Computed properties of BiNi2F9 (P321)

This crystal was built from BiCo2F9 (P321; itself a constructed crystal) by replacing Co by Ni.

How was it computed?
Structure relaxed by r2SCAN in the program VASP. Also run on that structure: MS0 (VASP). Relaxed separately: PBEsol (VASP).

Computing times, on virtual CPUs of a shared Intel Xeon server
Method | k-points | One run
r2SCAN (VASP) | 8×8×5 | not given
r2SCAN (GPAW) | 8×8×5 | 5.7 min on 8 CPUs
PBEsol (VASP) | 8×8×5 | not given
rSCAN (VASP) | 8×8×5 | not given
MS0 (VASP) | 8×8×5 | not given
HSE06 (VASP) | 4×4×3 | not given
One run is the wall time to compute the 12-atom cell from scratch, at fixed geometry with those k-points, plus any analysis of its bands, orbitals and charges, which differs between methods.

A machine-learned potential finds that this structure, once disturbed, distorts and gains at least 17 meV per atom. r2SCAN tends to overstate a metal's moments. MS0 is the first meta-GGA “made simple”. The density of states is a broadened average over interpolated bands, and can be 20% or more from the value at the Fermi level itself. Bulk BiNi2F9 was computed with parallel spins. At its relaxed geometry under PBEsol, one antiparallel start ends about 130 meV per magnetic atom higher, and no other order was tried. That test may not hold for r2SCAN, which finds much larger moments.

What does the calculation predict?
Property | r2SCAN | PBEsol | MS0
Formation energy (eV/atom) | −2.113 | −1.825 | n/a
Spin moment per atom (μB) | 0.17 | 0.17 | 0.17
Volume per atom (Å³) | 12.80 | 12.95 | n/a
Density of states within 0.4 eV of E_F (states/eV per atom) | 0.19 | 0.27 | 0.15

It has no band gap in r2SCAN, and the states at the Fermi level are mainly Ni d and F p. The machine-learned potential PET-OMat-S has no result, as it relaxes the crystal to another structure. PBEsol+DMFT in the program w2dynamics has no result, as its moments came out too far above those with which the cell was relaxed.

Where are the atoms?
The crystal is trigonal (P321). Its primitive cell in POSCAR format:
BiNi2F9
1.0
4.9818 0 0
-2.4909 4.3144 0
0 0 7.1472
F Ni Bi
9 2 1
Direct
0.6309 0 0.5
0 0.6309 0.5
0.3691 0.3691 0.5
0.0395 0.3633 0.1976
0.6367 0.6762 0.1976
0.3238 0.9605 0.1976
0.3633 0.0395 0.8024
0.6762 0.6367 0.8024
0.9605 0.3238 0.8024
0.3333 0.6667 0.358
0.6667 0.3333 0.642
0 0 0